Relaxed structures: amorphous SiO2/HfO2 with an oxide layer of 50% Be and 50% Yb

Each slab has the added oxide between SiO2 below and HfO2 above. Learned potentials melted, quenched and relaxed it. DFT then relaxed only its middle, for up to 12 steps.

A slab (Be4Hf24O106Si24Yb4), relaxed in r2SCAN:
162
Lattice="10.5 0 0 0 10.5 0 0 0 28" pbc="T T F"
O 0.076 7.246 5.11
O 2.615 6.814 5.286
O 7.717 6.801 5.639
O 3.907 4.44 5.691
O 5.443 2.107 5.777
O 6.523 4.466 5.827
O 1.752 9.341 5.752
O 3.986 0.092 5.936
O 5.176 6.732 5.928
Si 1.427 7.761 5.862
Si 9.23 7.217 6.039
Si 3.738 6.014 6.118
O 6.92 10.473 6.122
O 9.103 8.836 6.225
Si 5.208 3.607 6.253
Si 6.545 5.991 6.395
Si 5.449 0.635 6.456
Si 2.524 10.424 6.684
O 1.488 1.186 6.909
Si 8.323 10.082 6.893
O 9.348 0.839 7.095
O 10.342 3.313 7.123
O 9.539 5.99 7.083
O 1.266 7.563 7.478
Si 0.108 1.765 7.604
O 3.376 6.123 7.703
O 5.057 3.62 7.87
Si 10.142 4.735 7.904
O 6.45 5.825 8.046
O 5.37 0.556 8.075
O 2.964 9.984 8.202
O 7.96 9.428 8.319
O 1.083 5.178 8.514
Si 2.001 6.512 8.474
Si 5.653 4.68 8.933
Si 4.172 0.146 9.081
O 0.166 1.806 9.188
O 9.204 4.61 9.217
O 8.117 7.026 9.466
Si 8.296 8.62 9.697
O 2.289 7.121 9.915
O 3.738 1.42 9.976
O 4.429 4.901 10.006
O 4.662 9.398 10.031
O 6.86 4.566 10.056
Si 8.218 5.531 10.136
O 9.77 8.916 10.228
Si 0.077 1.915 10.79
O 7.132 9.033 10.857
O 5.492 6.97 11.083
Si 5.583 8.586 11.084
O 1.461 1.033 11.241
O 0.276 3.399 11.34
Si 3 1.627 11.417
O 9.46 1.024 11.472
Si 4.773 5.56 11.452
Si 2.08 6.99 11.492
O 8.58 5.811 11.678
O 2.917 3.144 11.948
Yb 0.027 9.785 11.888
O 0.827 6.152 12.031
O 3.291 5.997 12.095
O 2.025 8.504 12.058
O 3.68 0.663 12.498
O 5.577 4.639 12.535
Hf 1.436 4.341 12.592
O 5.05 8.979 12.593
O 6.205 1.943 12.758
Be 8.949 6.752 12.79
O 9.407 8.293 13.048
Si 6.117 3.376 13.402
Hf 3.166 9.486 13.418
Yb 6.255 0.036 13.567
O 10.353 3.998 13.951
O 1.341 10.356 14.015
O 8.516 0.183 14.073
O 7.698 3.57 14.056
O 8.559 6.126 14.256
Si 8.732 9.078 14.315
O 7.184 8.615 14.364
O 2.184 4.615 14.541
Si 8.932 4.591 14.494
O 5.224 3.289 14.814
O 2.989 8.042 14.927
O 4.883 6.04 14.974
O 4.042 10.437 14.984
Si 1.312 0.738 15.365
O 2.402 2.016 15.397
Yb 8.293 1.851 15.501
O 6.309 0.921 15.593
O 10.432 1.588 15.601
Yb 6.672 6.971 15.603
Be 5.289 4.669 15.7
Hf 3.004 6.102 15.674
O 9.596 8.774 15.659
Hf 0.923 3.595 15.915
Hf 4.425 1.722 16.018
O 9.272 4.154 16.074
O 6.708 4.896 16.382
O 5.529 8.539 16.543
O 4.032 4.593 16.738
O 1.233 5.371 16.745
Hf 3.566 9.02 16.665
O 1.696 10.377 16.733
Be 6.127 10.019 16.777
O 4.67 0.139 17.344
O 7.739 10.106 17.263
O 8.131 6.898 17.36
O 2.892 7.288 17.414
Hf 9.149 8.566 17.526
O 1.185 2.628 17.746
O 7.999 2.62 17.67
Hf 8.062 4.836 17.858
O 4.498 2.361 18.058
O 0.3 7.971 18.294
Hf 1.214 0.909 18.573
Hf 4.497 4.245 18.6
Hf 1.132 6.223 18.567
Hf 7.935 1.003 18.721
O 9.812 0.085 18.927
Be 4.58 0.853 18.88
O 9.874 5.185 18.936
O 6.378 4.809 19.046
O 2.951 0.19 19.133
O 6.178 0.362 19.215
O 2.78 5.05 19.156
O 1.085 1.257 20.748
O 4.575 1.256 20.748
O 8.081 1.252 20.746
O 1.088 6.504 20.729
O 4.571 6.504 20.73
O 8.081 6.498 20.727
O 1.083 3.974 20.941
O 4.583 3.975 20.941
O 8.082 3.97 20.932
O 1.086 9.228 20.931
O 4.581 9.229 20.931
O 8.083 9.225 20.924
Hf 2.833 5.092 21.22
Hf 6.333 5.086 21.215
Hf 9.833 5.085 21.215
Hf 2.833 10.348 21.228
Hf 6.333 10.342 21.223
Hf 9.834 10.342 21.224
Hf 1.083 2.505 22.335
Hf 4.583 2.505 22.334
Hf 8.083 2.503 22.331
Hf 1.085 7.752 22.316
Hf 4.581 7.753 22.316
Hf 8.083 7.75 22.31
O 2.832 1.209 22.711
O 6.333 1.207 22.701
O 9.833 1.205 22.703
O 2.831 6.459 22.694
O 6.331 6.457 22.681
O 9.834 6.455 22.683
O 2.833 8.902 22.747
O 6.335 8.898 22.742
O 9.832 8.895 22.741
O 9.829 3.65 22.752
O 2.833 3.654 22.754
O 6.336 3.651 22.753

A slab (Be4Hf24O106Si24Yb4), relaxed in r2SCAN:
162
Lattice="10.5 0 0 0 10.5 0 0 0 28" pbc="T T F"
O 3.533 9.895 5.045
O 1.272 0.677 5.134
O 3.287 2.171 5.101
O 3.229 7.18 5.395
O 9.991 2.781 5.488
Si 2.821 0.724 5.649
O 2.45 4.68 5.612
O 9.232 0.253 5.838
O 5.011 3.895 5.789
Si 0.002 1.269 5.895
O 7.404 2.807 5.945
Si 3.462 3.5 6.008
Si 3.416 8.642 6.076
Si 2.376 6.126 6.306
Si 8.826 3.444 6.416
O 8.62 5.064 6.515
O 0.836 6.633 6.468
Si 6.089 3.212 6.792
O 1.993 8.897 6.872
O 4.726 8.61 7.009
O 7.237 9.408 6.963
Si 8.752 9.887 7.137
O 6.768 6.92 7.209
O 3.221 0.674 7.255
O 9.786 8.64 7.309
Si 0.744 7.982 7.398
O 0.48 1.343 7.455
O 5.498 1.942 7.615
O 3.233 3.182 7.607
Si 7.53 5.58 7.631
Si 6.188 8.374 7.627
O 6.457 4.384 7.844
O 3.021 6.167 7.821
O 9.069 2.975 7.958
Si 3.953 1.817 8.156
O 8.807 0.345 8.456
Si 9.789 1.639 8.515
O 1.099 7.62 8.924
O 8.357 5.859 9.033
Si 2.498 6.828 9.218
O 6.029 8.651 9.226
O 3.81 1.59 9.746
O 3.588 7.894 9.733
O 10.361 1.677 10.003
O 2.131 5.704 10.299
Si 4.898 8.531 10.393
Si 8.798 5.387 10.526
O 9.113 3.811 10.551
O 4.51 10.01 11.113
Si 9.806 2.556 11.229
O 10.136 6.043 11.168
Si 3.849 1.024 11.275
O 7.475 5.518 11.484
Si 1.225 6.173 11.592
O 5.45 7.674 11.637
O 2.342 0.894 11.978
O 1.55 7.679 11.982
O 8.721 1.822 12.133
O 0.559 2.832 12.18
Be 6.796 6.85 12.17
O 4.487 2.129 12.274
O 7.752 8.067 12.359
O 1.784 5.165 12.737
O 6.585 0.553 12.786
Be 7.001 4.805 12.812
Si 1.493 1.88 13.082
O 6.661 3.26 13.099
Si 7.525 1.735 13.189
Yb 5.809 9.203 13.234
Yb 1.66 9.347 13.155
O 9.936 9.273 13.487
Si 5.034 2.885 13.631
O 6.608 5.968 13.649
Si 8.741 8.185 13.61
O 4.214 4.305 13.826
O 3.731 9.752 13.852
O 0.834 0.782 14.02
Si 2.555 4.522 13.991
O 2.253 2.905 14.053
O 9.492 6.823 14.096
O 8.13 1.586 14.699
O 5.144 7.758 14.748
O 7.65 8.906 14.702
O 5.398 1.997 14.913
Be 6.159 6.652 14.93
O 1.794 8.331 15.081
Yb 9.677 0.04 15.24
O 1.972 5.338 15.271
Hf 0.22 7.107 15.615
Hf 3.746 8.857 15.592
O 9.537 8.513 16.286
Hf 6.853 1.805 16.42
O 6.834 6.653 16.407
O 5.685 9.872 16.464
O 6.061 3.637 16.816
O 9.51 5.883 16.842
Hf 7.383 8.715 16.796
O 8.197 0.119 17.026
O 0.451 0.209 16.958
O 0.837 3.064 17.075
O 8.472 3.112 17.07
O 3.723 7.185 17.056
O 3.218 10.255 17.073
O 3.384 3.078 17.198
Hf 7.57 4.931 17.316
Yb 2.122 4.802 17.361
Hf 2.007 1.462 17.573
O 1.211 7.195 17.667
Be 2.589 7.787 17.962
O 5.841 1.466 18.184
Hf 4.747 10.249 18.43
Hf 4.829 3.319 18.5
O 6.062 8.489 18.519
Hf 9.988 3.164 18.574
Hf 9.712 10.461 18.551
O 6.078 5.158 18.704
Hf 10.083 6.547 18.672
Hf 4.951 6.799 18.655
O 0.664 4.881 18.924
O 8.957 8.475 18.902
O 3.567 5.072 18.994
O 3.471 1.399 19.082
O 0.694 1.473 19.067
O 8.682 1.538 19.14
O 8.642 5 19.062
O 3.39 8.459 19.1
O 4.633 3.246 20.694
O 9.886 3.24 20.71
O 4.634 6.747 20.69
O 9.885 6.742 20.711
O 4.632 10.248 20.694
O 9.884 10.239 20.708
O 2.108 3.246 20.892
O 7.359 3.248 20.899
O 2.105 6.745 20.888
O 7.361 6.75 20.899
O 2.105 10.242 20.889
O 7.357 10.252 20.901
Hf 3.225 1.495 21.175
Hf 8.476 1.498 21.195
Hf 3.224 4.997 21.175
Hf 8.476 4.998 21.195
Hf 3.224 8.495 21.173
Hf 8.475 8.501 21.193
Hf 0.645 3.242 22.29
Hf 5.886 3.249 22.282
Hf 0.644 6.743 22.289
Hf 5.886 6.75 22.279
Hf 0.643 10.241 22.288
Hf 5.884 10.251 22.282
O 4.593 5.002 22.649
O 4.593 8.5 22.647
O 1.795 1.492 22.707
O 4.594 1.502 22.651
O 7.036 1.502 22.717
O 9.853 1.492 22.663
O 1.791 4.997 22.707
O 7.033 5 22.712
O 9.848 4.991 22.668
O 1.792 8.49 22.707
O 7.033 8.501 22.713
O 9.848 8.499 22.667

A slab (Be4Hf24O106Si24Yb4), relaxed in r2SCAN:
162
Lattice="10.5 0 0 0 10.5 0 0 0 28" pbc="T T F"
O 6.418 1.572 5.353
O 6.151 4.342 5.379
O 4.098 6.416 5.354
O 1.29 6.825 5.398
O 8.534 3.008 5.526
O 9.166 7.465 5.498
O 7.341 9.453 5.66
O 0.769 2.7 5.925
Si 6.956 3.012 5.922
O 6.619 6.899 5.93
O 4.811 10.078 5.918
O 10.021 4.987 5.988
Si 5.498 5.743 5.986
Si 6.309 0.128 6.112
Si 10.364 6.546 6.128
Si 2.75 7.057 6.093
Si 7.791 7.989 6.213
Si 9.867 3.431 6.333
O 2.774 8.665 6.324
O 2.642 0.963 6.383
Si 3.431 10.082 6.747
Si 2.055 2.389 6.881
O 3.116 3.634 6.902
O 5.06 5.32 7.493
O 2.64 6.227 7.487
O 6.863 2.955 7.556
O 6.517 0.387 7.697
O 10.346 6.828 7.739
Si 3.524 4.917 7.846
O 8.091 8.083 7.821
O 9.66 3.035 7.908
O 1.585 2.335 8.439
O 3.594 10.123 8.353
Si 6.589 1.735 8.583
Si 9.029 7.041 8.66
O 8.13 5.674 8.834
Si 0.092 2.329 9.031
O 5.123 2.258 9.212
O 10.362 0.742 9.306
O 3.753 4.531 9.389
O 7.262 1.116 9.981
Si 3.542 9.982 9.965
Si 4.827 3.562 10.144
O 9.291 7.531 10.146
Si 7.667 5.282 10.34
O 6.653 3.936 10.354
O 3.127 8.441 10.351
O 2.35 0.481 10.503
O 10.458 3.063 10.458
Si 0.725 0.18 10.583
O 0.622 9.099 10.603
O 4.972 10.341 10.67
Si 6.314 0.56 11.239
O 9.078 5.259 11.21
O 6.714 6.296 11.221
O 1.096 6.674 11.172
Si 1.792 8.167 11.27
Si 9.954 6.674 11.38
O 4.183 3.482 11.582
O 0.068 0.894 11.888
Be 7.118 3.057 11.882
Si 10.091 2.478 11.953
O 6.066 1.89 12.129
O 8.557 2.742 12.319
O 6.972 10.123 12.425
Si 6.294 5.792 12.706
O 2.076 8.768 12.725
O 9.693 7.327 12.796
O 6.615 4.195 12.923
O 4.766 6.129 13.027
O 0.491 3.102 13.13
Yb 4.601 2.854 13.475
O 7.243 6.41 13.914
Si 7.127 10.388 14.044
O 3.088 1.317 14.305
O 2.893 4.186 14.286
O 8.343 0.915 14.43
Be 6.584 7.704 14.485
Yb 1.993 9.618 14.54
Hf 1.64 2.63 14.615
O 7.521 8.892 14.614
Yb 7.866 3.967 14.737
Yb 9.263 7.222 14.734
O 5.798 0.565 14.794
Hf 3.893 5.896 14.771
O 9.644 5.004 15.035
O 0.42 0.862 15.14
O 2.822 7.558 15.056
O 5.353 4.236 15.16
O 5.336 7.558 15.244
O 0.446 8.302 15.423
Si 9.393 0.951 15.704
Be 1.503 7.256 15.703
O 8.974 2.461 16.384
O 1.169 3.1 16.502
O 1.518 5.913 16.467
Hf 4.801 0.909 16.582
O 7.365 4.821 16.633
O 3.453 9.767 16.581
O 8.967 10.191 16.65
O 3.756 2.662 16.781
Hf 10.457 4.663 16.884
O 4.228 6.033 16.93
O 9.503 6.54 17.121
Hf 4.976 8.177 17.056
O 6.231 2.255 17.24
Hf 5.252 4.143 17.207
O 5.994 9.977 17.427
O 6.727 7.656 17.881
Be 10.284 7.694 17.856
O 1.265 0.928 18.247
Hf 2.31 2.678 18.243
Hf 7.87 2.806 18.242
Hf 7.795 6.019 18.246
O 1.278 7.979 18.163
Hf 7.873 9.681 18.204
Hf 2.566 6.102 18.252
Hf 2.327 9.819 18.353
O 9.188 4.362 18.625
O 1.303 4.526 18.556
O 3.81 0.885 18.683
O 3.797 4.376 18.743
O 3.789 7.959 18.706
O 8.552 0.995 18.808
O 6.536 4.435 18.807
O 9.14 8.181 18.793
O 2.622 2.71 20.375
O 7.872 2.71 20.378
O 2.622 6.212 20.375
O 7.872 6.21 20.378
O 2.623 9.71 20.375
O 7.872 9.708 20.377
O 5.151 2.709 20.573
O 10.399 2.707 20.578
O 5.151 6.208 20.572
O 10.4 6.206 20.576
O 5.15 9.709 20.572
O 10.401 9.707 20.575
Hf 4.039 0.96 20.859
Hf 9.289 0.955 20.862
Hf 4.039 4.46 20.858
Hf 9.288 4.456 20.863
Hf 4.038 7.959 20.858
Hf 9.288 7.956 20.863
Hf 1.375 2.706 21.962
Hf 6.624 2.708 21.963
Hf 1.376 6.206 21.962
Hf 6.625 6.208 21.963
Hf 1.377 9.705 21.962
Hf 6.624 9.708 21.962
O 2.672 0.958 22.332
O 7.921 0.957 22.335
O 2.671 4.458 22.331
O 7.92 4.46 22.336
O 2.672 7.959 22.334
O 7.921 7.959 22.337
O 0.23 0.955 22.388
O 5.479 0.959 22.384
O 0.23 4.457 22.39
O 5.479 4.46 22.386
O 0.232 7.956 22.387
O 5.48 7.959 22.384

A slab (Be4Hf24O106Si24Yb4), relaxed in r2SCAN:
162
Lattice="10.5 0 0 0 10.5 0 0 0 28" pbc="T T F"
O 5.259 4.156 5.15
O 2.559 4.74 5.08
O 4.433 6.752 5.094
O 10.474 4.151 5.417
Si 4.066 5.213 5.528
O 2.59 8.597 5.527
O 5.955 1.586 5.635
O 5.133 9.379 5.59
O 7.864 3.404 5.828
O 10.284 9.016 5.805
Si 4.122 8.143 5.933
Si 6.244 3.152 6.014
Si 1.242 4.993 6.032
O 0.971 6.608 6.063
O 7.634 10.082 6.091
Si 6.064 0.06 6.248
Si 1.165 8.214 6.234
Si 9.262 3.897 6.492
Si 8.955 9.348 6.731
O 3.843 5.244 7.127
O 9.126 5.378 7.134
O 8.441 7.936 7.304
O 4.256 7.725 7.531
O 5.896 3.523 7.56
O 1.379 4.453 7.583
O 5.434 0.229 7.748
O 9.848 2.943 7.707
O 1.408 8.662 7.768
O 6.817 6.023 7.908
O 9.446 10.3 7.944
Si 8.358 6.497 7.984
Si 3.867 6.323 8.321
Si 6.134 4.733 8.621
Si 0.545 3.571 8.681
O 2.471 6.502 9.034
Si 1.706 7.916 9.146
Si 5.794 0.613 9.24
O 7.367 0.965 9.235
O 4.855 5.507 9.328
Si 8.756 0.117 9.44
O 1.481 2.467 9.426
O 8.662 6.368 9.578
O 0.297 7.476 9.713
O 4.896 1.852 9.821
O 7.017 4.154 9.84
O 0.087 4.641 9.831
O 2.595 8.796 10.125
O 5.431 9.823 10.168
O 9.667 1.184 10.302
Si 10.101 6.136 10.281
O 8.427 9.38 10.398
Si 1.775 1.978 10.93
O 2.011 0.424 11.187
Si 4.688 2.204 11.4
Si 7.077 4.033 11.457
O 3.11 2.675 11.618
Si 2.374 9.399 11.607
Si 9.48 1.917 11.746
O 8.394 3.097 11.736
Be 7.984 8.932 11.77
Si 5.264 9.825 11.77
O 0.564 2.493 11.95
O 5.677 3.329 11.919
O 10.307 6.313 11.873
O 5.08 0.871 12.223
O 7.081 5.365 12.337
O 1.163 8.644 12.318
O 3.864 9.117 12.307
O 6.49 9.017 12.447
Si 10.495 7.631 12.844
O 9.01 8.368 12.836
O 9.207 0.88 12.938
O 2.569 0.612 13.94
Yb 1.775 2.562 13.945
O 9.009 5.262 14.268
Hf 7.051 5.606 14.322
O 0.358 7.253 14.348
Be 8.511 8.645 14.318
Yb 5.305 8.292 14.469
Si 9.241 0.909 14.617
O 4.998 6.115 14.694
O 7.419 7.676 14.938
O 5.62 10.475 14.918
O 0.084 1.775 14.976
O 1.603 4.445 15.011
O 7.876 1.694 15.061
O 3.705 2.741 15.085
O 9.006 9.857 15.085
Hf 3.707 0.617 15.421
Hf 10.447 5.594 15.421
Be 6.563 1.006 15.496
O 6.904 4.154 15.556
O 3.704 8.92 15.678
Hf 3.665 4.599 15.933
O 9.624 4.098 16.771
O 2.361 1.029 16.899
O 6.14 1.631 16.897
Hf 7.783 3.018 16.899
O 2.64 6.333 16.927
O 9.574 6.609 16.973
Yb 8.005 8.112 17.235
O 9.266 1.588 17.267
Yb 0.713 2.612 17.293
O 5.811 7.388 17.301
O 4.953 4.669 17.431
Hf 3.792 8 17.439
O 2.55 3.82 17.484
O 9.887 9.055 18.125
O 2.052 8.856 18.231
O 4.425 9.784 18.214
O 7.397 9.853 18.217
O 7.563 4.416 18.39
Be 0.64 8.214 18.354
Hf 9.388 5.384 18.592
Hf 5.958 5.814 18.609
Hf 2.589 0.267 18.707
Hf 9.19 0.307 18.72
Hf 5.893 0.65 18.655
Hf 2.223 5.354 18.698
O 0.522 4.251 18.909
O 0.703 1.232 19.084
O 0.657 6.813 19.11
O 7.784 6.853 19.09
O 4.116 1.563 19.233
O 7.597 1.665 19.243
O 4.051 6.654 19.174
O 2.39 0.324 20.808
O 5.888 0.325 20.808
O 9.391 0.325 20.808
O 2.388 5.575 20.806
O 5.889 5.576 20.807
O 9.39 5.575 20.805
O 2.389 2.85 21
O 5.889 2.85 21.002
O 9.387 2.851 21
O 2.388 8.102 20.998
O 5.889 8.102 21.002
O 9.389 8.101 21
Hf 0.637 1.735 21.29
Hf 4.138 1.735 21.291
Hf 7.638 1.736 21.291
Hf 0.638 6.986 21.289
Hf 4.138 6.987 21.289
Hf 7.638 6.987 21.289
Hf 2.389 4.321 22.389
Hf 5.889 4.322 22.39
Hf 9.389 4.322 22.39
Hf 2.389 9.571 22.39
Hf 5.89 9.572 22.392
Hf 9.39 9.571 22.392
O 0.64 0.366 22.765
O 4.139 0.365 22.766
O 7.639 0.364 22.765
O 0.638 3.174 22.813
O 4.139 3.175 22.816
O 7.638 3.174 22.818
O 0.638 5.616 22.763
O 4.138 5.616 22.763
O 7.641 5.615 22.763
O 0.639 8.423 22.814
O 4.138 8.424 22.815
O 7.639 8.423 22.817

A slab (Be4Hf24O106Si24Yb4), relaxed in r2SCAN:
162
Lattice="10.5 0 0 0 10.5 0 0 0 28" pbc="T T F"
O 8.712 0.802 5.072
O 3.571 0.845 5.239
O 0.924 1.578 5.187
O 3.072 6.178 5.228
O 9.361 3.34 5.314
O 2.744 3.464 5.328
O 8.337 8.736 5.513
O 6.132 10.405 5.47
O 0.664 5.128 5.635
Si 9.87 1.815 5.652
O 8.807 6.131 5.723
O 4.128 8.732 5.698
Si 2.43 1.911 5.756
Si 7.721 10.218 5.815
Si 2.249 4.91 5.876
Si 4.583 10.281 5.997
Si 9.651 4.77 6.058
Si 3.612 7.319 6.284
Si 8.448 7.494 6.554
O 4.711 6.505 7.162
O 7.008 7.413 7.248
O 9.931 1.533 7.255
O 2.352 7.602 7.294
O 2.51 1.845 7.383
O 7.852 10.403 7.428
O 2.392 4.998 7.501
O 4.439 0.126 7.6
O 9.295 4.494 7.63
O 9.434 7.773 7.832
O 7.606 2.42 7.924
O 6.715 4.896 8.012
Si 6.062 6.389 8.023
Si 8.604 1.15 8.109
Si 2.115 6.365 8.333
Si 3.667 1.329 8.402
Si 7.96 3.932 8.383
O 4.771 2.489 8.778
O 0.693 6.454 9.087
Si 9.901 7.378 9.296
O 5.758 7.043 9.473
O 8.766 0.695 9.634
O 3.151 6.468 9.58
O 3.151 0.723 9.772
O 8.175 3.692 10.008
O 10.098 8.782 10.054
Si 4.493 3.32 10.18
O 5.104 4.8 10.226
O 8.807 6.581 10.22
O 0.645 0.584 10.32
Si 4.57 6.333 10.329
O 2.922 3.433 10.43
Si 9.769 10.28 10.495
Si 2.109 0.298 10.893
O 10.398 3.589 11.446
O 5.264 2.622 11.469
Si 8.835 3.494 11.481
O 2.483 9.348 11.453
Si 8.824 6.492 11.836
O 4.534 6.849 11.831
O 9.177 10.227 11.996
Yb 1.799 3.336 12.098
O 2.159 1.187 12.297
O 8.269 4.904 12.272
O 10.324 6.735 12.379
O 8.45 2.223 12.492
O 7.758 7.279 12.753
Si 4.946 2.304 13.009
O 4.824 0.666 13.06
Si 8.669 0.728 13.158
Be 3.956 6.928 13.159
Yb 3.013 9.963 13.318
O 3.631 3.154 13.534
O 1.814 5.021 13.49
O 2.774 7.782 13.769
Be 5.884 10.262 13.773
O 7.322 0.224 13.901
Yb 7.15 5.814 14.018
O 6.083 2.755 14.106
Hf 0.754 6.666 14.089
O 9.889 0.623 14.316
O 4.706 6.028 14.335
O 4.918 9.36 14.738
O 9.438 5.779 14.842
Hf 3.298 4.73 14.862
O 0.425 8.605 14.855
Si 0.138 10.111 15.348
O 1.796 0.153 15.516
O 4.222 1.357 15.746
O 2.122 6.145 15.707
O 7.115 4.421 15.79
Yb 3.346 7.909 15.827
Be 4.995 10.366 15.921
Hf 6.507 2.331 15.99
O 0.361 3.674 16.367
Hf 9.238 4.778 16.509
Si 2.968 0.713 16.55
O 4.232 4.018 16.555
O 6.27 0.35 16.719
O 9.945 10.185 16.815
O 8.378 2.665 16.92
O 7.311 6.706 16.854
O 4.567 6.737 17.085
O 3.815 9.875 17.092
Hf 5.948 5.248 17.276
O 9.901 6.482 17.566
O 2.419 1.747 17.669
O 6.035 3.118 17.864
O 1.954 7.649 18.004
Be 0.443 7.509 18.121
Hf 0.751 3.031 18.151
Hf 3.941 3.133 18.472
O 2.228 4.217 18.636
Hf 8.247 7.018 18.566
O 7.46 8.913 18.584
Hf 5.771 10.173 18.565
Hf 9.066 10.258 18.594
O 7.403 5.098 18.748
O 9.736 4.16 18.756
Hf 3.526 6.809 18.75
Hf 7.911 3 18.855
O 7.448 0.995 18.973
O 10.145 1.437 19.125
O 4.698 4.999 19.106
O 10.001 8.414 19.094
O 4.745 1.318 19.172
O 4.784 8.353 19.194
O 3.521 3.095 20.779
O 8.775 3.113 20.778
O 3.526 6.584 20.784
O 8.778 6.612 20.777
O 3.52 10.107 20.788
O 8.773 10.102 20.786
O 0.798 3.106 20.98
O 6.05 3.104 20.966
O 0.805 6.607 20.977
O 6.051 6.6 20.968
O 0.799 10.103 20.993
O 6.045 10.105 20.982
Hf 4.929 1.355 21.268
Hf 10.186 1.356 21.271
Hf 4.93 4.85 21.262
Hf 10.185 4.859 21.264
Hf 4.937 8.35 21.266
Hf 10.185 8.354 21.275
Hf 2.269 3.102 22.367
Hf 7.514 3.108 22.359
Hf 2.269 6.598 22.369
Hf 7.519 6.604 22.359
Hf 2.27 10.102 22.376
Hf 7.517 10.106 22.367
O 3.56 1.355 22.744
O 8.806 1.362 22.733
O 3.559 4.841 22.739
O 8.806 4.863 22.729
O 3.561 8.346 22.733
O 8.809 8.355 22.742
O 1.119 1.357 22.801
O 6.367 1.361 22.791
O 1.116 4.856 22.797
O 6.364 4.855 22.788
O 1.121 8.348 22.806
O 6.37 8.351 22.79

A slab (Be4Hf24O106Si24Yb4), relaxed in r2SCAN:
162
Lattice="10.5 0 0 0 10.5 0 0 0 29" pbc="T T F"
O 4.519 5.859 5.493
O 6.736 7.377 5.632
O 4.384 8.617 5.595
O 4.951 3.143 5.828
O 5.227 0.574 6.03
O 8.844 5.83 5.971
Si 5.155 7.275 6.016
O 8.979 3.137 6.17
O 2.621 10.382 6.282
O 0.638 4.596 6.427
Si 4.517 4.554 6.484
Si 4.161 9.939 6.502
Si 8.043 7.101 6.567
O 9.036 8.365 6.629
O 8.569 0.456 6.676
O 1.422 2.11 6.737
Si 9.541 4.578 6.686
Si 5.426 1.963 6.845
Si 8.461 1.982 7.191
O 3.075 4.313 7.178
Si 1.598 0.597 7.318
Si 1.624 3.633 7.292
O 6.899 2.22 7.411
Si 9.264 9.726 7.466
O 0.322 10.137 7.51
O 5.689 4.797 7.591
O 5.017 7.252 7.643
O 7.51 6.721 8.065
O 4.37 9.854 8.141
O 4.508 1.939 8.199
O 9.303 4.631 8.32
Si 6.006 6.187 8.364
O 9.339 2.092 8.573
O 2.257 0.732 8.796
O 1.1 3.578 8.845
O 8.564 9.489 8.933
Si 3.866 0.668 8.982
Si 10.008 3.449 9.205
O 5.681 5.965 9.906
Si 9.521 9.587 10.336
O 10.384 0.41 10.559
O 3.946 0.721 10.57
O 10.485 8.29 10.639
O 9.754 3.502 10.778
O 6.161 10.43 11.325
O 3.864 4.618 11.431
Si 5.205 5.577 11.404
O 8.504 9.497 11.625
O 2.265 7.534 11.761
Si 4.664 0.2 11.885
Si 0.703 7.863 12.03
Si 7.541 0.165 12.113
O 8.124 1.676 12.086
Yb 0.187 1.784 12.061
O 2.108 2.615 12.121
Yb 8.153 3.769 12.139
O 6.434 4.848 12.128
O 4.826 6.982 12.113
Si 2.949 3.878 12.554
O 10.357 6.563 12.597
O 3.964 9.417 12.554
Si 3.583 7.838 12.689
O 4.843 1.349 13.034
O 1.847 4.989 13.212
O 0.76 8.932 13.261
O 9.765 4.111 13.437
Si 0.284 5.334 13.576
O 7.096 10.476 13.701
O 10.367 0.789 13.905
O 3.835 3.794 13.948
Be 6.047 1.095 13.959
O 3.318 7.366 14.212
Be 4.325 2.314 14.378
Si 0.105 9.824 14.459
O 9.166 9.03 14.791
Be 7.919 9.928 14.875
O 5.814 1.96 15.146
Yb 2.93 5.601 15.081
O 0.437 5.923 15.119
O 3.196 1.649 15.217
O 7.014 7.411 15.494
Yb 9.161 7.096 15.812
O 0.855 9.721 15.925
O 4.931 5.403 15.981
O 7.75 5.102 16.129
Si 6.423 6.069 16.099
O 7.49 0.098 16.182
Be 6.354 1.175 16.292
Si 2.604 2.182 16.545
O 1.35 3.208 16.609
O 2.63 5.646 17.534
O 2.52 0.845 17.609
O 5.753 0.962 17.712
O 3.549 3.013 17.651
O 9.694 5.959 17.707
O 9.398 8.507 17.662
O 6.267 6.174 17.798
O 9.684 0.566 17.904
O 2.74 8.761 17.927
Hf 0.889 9.977 17.887
O 9.566 3.439 18.014
O 6.236 3.623 17.976
Hf 0.784 4.668 17.953
Hf 4.521 4.805 18.047
O 6.067 8.901 17.991
Hf 7.927 9.995 18.035
Hf 7.977 4.705 18.199
Hf 4.369 10.006 18.282
Hf 2.623 7.312 19.328
Hf 9.67 7.343 19.342
O 7.777 0.983 19.425
Hf 9.63 1.981 19.374
Hf 2.67 2.125 19.437
Hf 6.077 2.19 19.375
O 0.936 6.218 19.45
O 4.389 6.28 19.444
Hf 6.199 7.46 19.401
O 0.974 0.996 19.548
O 7.948 6.211 19.598
O 4.302 0.922 19.707
O 1.116 3.569 19.664
O 0.806 8.743 19.675
O 7.927 8.742 19.808
O 7.874 3.444 19.892
O 4.398 3.563 19.863
O 4.412 8.747 19.869
O 2.664 2.358 21.483
O 6.156 2.356 21.485
O 9.651 2.356 21.485
O 2.66 7.614 21.459
O 6.153 7.609 21.463
O 9.652 7.611 21.459
O 2.66 4.884 21.668
O 6.156 4.882 21.679
O 9.656 4.881 21.674
O 2.662 10.141 21.657
O 6.165 10.139 21.66
O 9.66 10.139 21.657
Hf 0.911 9.024 21.937
Hf 4.412 9.022 21.938
Hf 7.911 9.021 21.941
Hf 0.909 3.77 21.966
Hf 4.407 3.767 21.971
Hf 7.905 3.768 21.972
Hf 2.659 6.362 23.047
Hf 9.658 6.362 23.049
Hf 2.663 1.1 23.061
Hf 6.163 1.1 23.064
Hf 9.661 1.1 23.062
Hf 6.156 6.362 23.055
O 0.91 2.396 23.436
O 4.41 2.394 23.445
O 7.905 2.396 23.446
O 0.907 7.654 23.409
O 4.405 7.654 23.416
O 7.905 7.655 23.417
O 0.91 5.215 23.483
O 4.404 5.212 23.491
O 7.908 5.215 23.489
O 0.912 10.452 23.475
O 4.414 10.45 23.475
O 7.914 10.451 23.48
